Relaxed structures: I41/a SrAu2O4(112) on P42/mnm TiO2(110)

1 cell of SrAu2O4(112) on 3 of TiO2(110), with [11-1] along [1-10]; the film is strained by +1.6% and −3.4% in the plane and +1.3% along its normal. The learned potential PET-MAD placed the film on the substrate, for up to three pairs of terminations. DFT then relaxed up to 6 Å on each side of the interface, with the rest of the substrate held and the rest of the film rigid, and the same atoms of each slab alone.

The interface (24 Au, 120 O, 12 Sr and 36 Ti atoms), relaxed in r2SCAN+rVV10:
192
Lattice="0 6.4877 0 -8.8722 0 0 0 0 53.76" pbc="T T F"
O -8.862 6.484 7.137
O -5.905 6.484 7.137
O -2.947 6.484 7.137
Ti -7.375 0.003 8.199
Ti -4.418 0.003 8.199
Ti -1.461 0.003 8.199
O -7.389 2.026 8.265
O -4.431 2.026 8.265
O -1.474 2.026 8.265
O -7.388 4.46 8.271
O -4.43 4.46 8.271
O -1.473 4.46 8.271
Ti -8.869 3.245 8.593
Ti -5.911 3.245 8.593
Ti -2.954 3.245 8.593
O -5.915 0.003 9.676
O -2.957 0.003 9.676
O 0 0.003 9.676
O -5.915 3.242 10.39
O -2.957 3.242 10.39
O 0 3.242 10.39
Ti -8.861 6.487 11.528
Ti -5.903 6.487 11.528
Ti -2.946 6.487 11.528
O -7.394 1.298 11.637
O -4.436 1.298 11.637
O -1.479 1.298 11.637
O -7.394 5.187 11.636
O -4.437 5.187 11.636
O -1.48 5.187 11.636
Ti -7.394 3.243 11.748
Ti -4.437 3.243 11.748
Ti -1.479 3.243 11.748
O -5.915 3.244 12.924
O -2.957 3.244 12.924
O 0 3.244 12.924
O -5.915 0 13.628
O -2.957 0 13.628
O 0 0 13.628
Ti -7.394 0 14.898
Ti -4.436 0 14.898
Ti -1.479 0 14.898
O -7.394 1.974 14.898
O -4.436 1.974 14.898
O -1.479 1.974 14.898
Ti -5.915 3.244 14.898
Ti -2.957 3.244 14.898
Ti 0 3.244 14.898
O -7.394 4.514 14.898
O -4.436 4.514 14.898
O -1.479 4.514 14.898
O -5.915 0 16.168
O -2.957 0 16.168
O 0 0 16.168
O -5.915 3.244 16.872
O -2.957 3.244 16.872
O 0 3.244 16.872
Ti -5.915 0 18.142
Ti -2.957 0 18.142
Ti 0 0 18.142
O -7.394 1.27 18.142
O -4.436 1.27 18.142
O -1.479 1.27 18.142
Ti -7.394 3.244 18.142
Ti -4.436 3.244 18.142
Ti -1.479 3.244 18.142
O -7.394 5.218 18.142
O -4.436 5.218 18.142
O -1.479 5.218 18.142
O -5.915 3.244 19.412
O -2.957 3.244 19.412
O 0 3.244 19.412
O -5.915 0 20.116
O -2.957 0 20.116
O 0 0 20.116
Ti -7.392 0.012 21.234
O -7.374 1.964 21.405
O -4.467 1.965 21.406
O -1.47 1.971 21.397
Ti -2.982 3.225 21.427
Ti -0.009 3.257 21.406
O -7.388 4.522 21.363
O -4.437 4.514 21.383
O -1.486 4.517 21.406
Ti -4.389 6.482 21.443
Ti -1.559 6.487 21.395
Ti -5.927 3.262 21.452
O -8.839 0.001 22.608
O -2.968 0.025 22.625
O -5.917 6.41 22.705
O -8.82 3.279 23.338
O -3.026 3.223 23.356
O -5.926 3.323 23.434
Ti -0.046 0.145 24.389
Ti -5.851 6.388 24.53
O -7.352 1.243 24.61
O -1.419 1.343 24.584
Ti -7.382 3.113 24.647
Ti -1.559 3.36 24.56
O -1.449 5.287 24.574
O -4.552 1.243 24.81
O -4.421 5.229 24.789
Ti -4.449 3.237 24.917
O -7.496 5.251 24.901
Ti -2.928 0.095 25.009
O -2.893 3.321 25.848
O -0.05 3.185 25.912
O -5.999 3.187 26.032
O -2.615 0.219 26.646
Au -8.582 5.033 26.679
O -8.28 0.428 27.116
O -5.666 5.492 27.297
Au -6.527 0.586 28.131
Sr -1.199 2.034 28.144
Au -6.444 3.804 28.068
O -3.52 2.802 28.264
O -0.706 4.623 28.313
Sr -3.332 5.234 28.415
O -7.372 2.212 28.87
O -4.936 0.556 29.324
O -1.572 0.119 29.843
O -6.965 4.573 29.845
Au -8.732 5.574 29.873
Au -4.349 2.351 29.956
O -3.833 4.162 30.588
O -1.263 2.605 30.769
O -7.939 0.037 31.446
Sr -7.646 2.613 31.536
Au -2.094 0.978 31.582
Au -2.111 4.219 31.597
Sr -5.434 5.859 31.616
O -5.185 1.86 31.74
O -2.951 5.848 32.378
O -0.448 4.267 32.695
Au -4.325 2.857 33.247
O -6.046 3.896 33.169
Au -8.762 6.102 33.247
O -2.604 1.816 33.323
O -8.202 1.449 33.792
O -5.703 6.352 34.114
O -3.513 3.806 34.825
Au -6.545 1.485 34.924
Sr -0.989 3.098 34.929
Au -6.547 4.729 34.925
Sr -3.228 6.357 34.921
O -0.7 5.651 35.028
O -7.387 3.104 35.737
O -4.884 1.523 36.055
O -1.609 1.152 36.528
Au -8.762 0.113 36.607
Au -4.326 3.358 36.606
O -7.041 5.56 36.682
O -3.765 5.193 37.152
O -1.266 3.608 37.473
O -7.949 1.062 38.185
Sr -5.425 0.354 38.289
Au -2.111 1.985 38.284
Sr -7.664 3.613 38.281
Au -2.108 5.229 38.284
O -5.136 2.907 38.388
O -2.951 0.36 39.097
O -0.448 5.266 39.414
O -6.046 4.896 39.888
Au -8.762 0.614 39.966
O -2.604 2.816 40.042
Au -4.325 3.857 39.967
O -8.202 2.449 40.512
O -5.703 0.864 40.833
O -3.501 4.829 41.512
Au -6.546 2.486 41.63
Au -6.556 5.734 41.648
Sr -3.18 0.895 41.69
Sr -0.97 4.134 41.711
O -0.666 0.182 41.759
O -7.384 4.111 42.439
O -4.868 2.526 42.698
Au -4.388 4.376 43.233
Au -8.708 1.197 43.34
O -1.523 2.217 43.261
O -7.051 0.046 43.411
O -3.878 6.234 43.824
O -1.395 4.755 44.227
O -7.934 2.228 44.813
O -5.332 3.834 44.916
Au -2.281 3.136 45.033
Au -2.207 6.382 45.043
Sr -5.539 1.27 45.059
Sr -7.816 4.725 45.158
O -3.107 1.514 45.789
O -0.545 0.057 45.989
Au -4.162 4.695 46.255
O -5.734 5.815 46.607

The strained slab of I41/a SrAu2O4(112) alone (24 Au, 48 O and 12 Sr atoms), relaxed in r2SCAN+rVV10:
84
Lattice="0 6.4877 0 -8.8722 0 0 0 0 33.6" pbc="T T F"
O -7.547 0.723 6.664
O -1.495 0.103 7.138
Au -8.633 5.763 7.372
O -5.529 5.399 7.578
Au -6.273 0.655 8.193
O -3.524 2.825 8.4
Sr -1.073 2.09 8.52
Au -6.379 3.851 8.46
Sr -3.166 5.349 8.502
O -0.655 4.485 8.67
O -7.258 2.161 9.062
O -4.851 0.553 9.609
O -1.551 0.132 10.145
Au -4.276 2.387 10.159
Au -8.75 5.528 10.227
O -7.019 4.535 10.266
O -3.741 4.217 10.736
O -1.23 2.606 11.068
O -7.924 0.06 11.744
Sr -7.609 2.588 11.848
Au -2.075 0.985 11.874
Au -2.088 4.231 11.865
Sr -5.38 5.871 11.857
O -5.1 1.908 11.959
O -2.93 5.856 12.663
O -0.426 4.275 12.98
Au -4.304 2.865 13.532
O -6.024 3.904 13.453
Au -8.741 6.11 13.531
O -2.583 1.824 13.607
O -8.18 1.457 14.077
O -5.681 6.36 14.398
O -3.491 3.814 15.11
Au -6.523 1.493 15.209
Sr -0.968 3.106 15.214
Au -6.525 4.737 15.21
Sr -3.206 6.365 15.206
O -0.679 5.659 15.313
O -7.366 3.112 16.022
O -4.863 1.531 16.34
O -1.588 1.16 16.813
Au -8.74 0.121 16.892
Au -4.305 3.366 16.891
O -7.019 5.568 16.967
O -3.744 5.201 17.437
O -1.245 3.616 17.758
O -7.928 1.07 18.47
Sr -5.404 0.361 18.574
Au -2.089 1.993 18.569
Sr -7.642 3.621 18.566
Au -2.087 5.237 18.569
O -5.115 2.915 18.672
O -2.93 0.368 19.382
O -0.426 5.274 19.699
O -6.024 4.904 20.173
Au -8.741 0.622 20.251
O -2.583 2.824 20.327
Au -4.304 3.865 20.251
O -8.18 2.457 20.796
O -5.681 0.872 21.118
O -3.479 4.837 21.797
Au -6.525 2.494 21.914
Au -6.535 5.742 21.933
O -0.644 0.19 22.044
Sr -3.159 0.903 21.975
Sr -0.949 4.142 21.996
O -7.363 4.119 22.724
O -4.847 2.534 22.983
O -1.502 2.225 23.546
Au -4.366 4.384 23.518
Au -8.687 1.205 23.625
O -7.03 0.054 23.695
O -3.857 6.242 24.108
O -1.374 4.763 24.511
O -7.913 2.236 25.098
O -5.311 3.842 25.201
Sr -5.517 1.278 25.344
Au -2.26 3.144 25.317
Au -2.185 6.39 25.328
Sr -7.794 4.733 25.442
O -3.086 1.522 26.074
O -0.524 0.065 26.274
Au -4.141 4.703 26.539
O -5.713 5.823 26.892
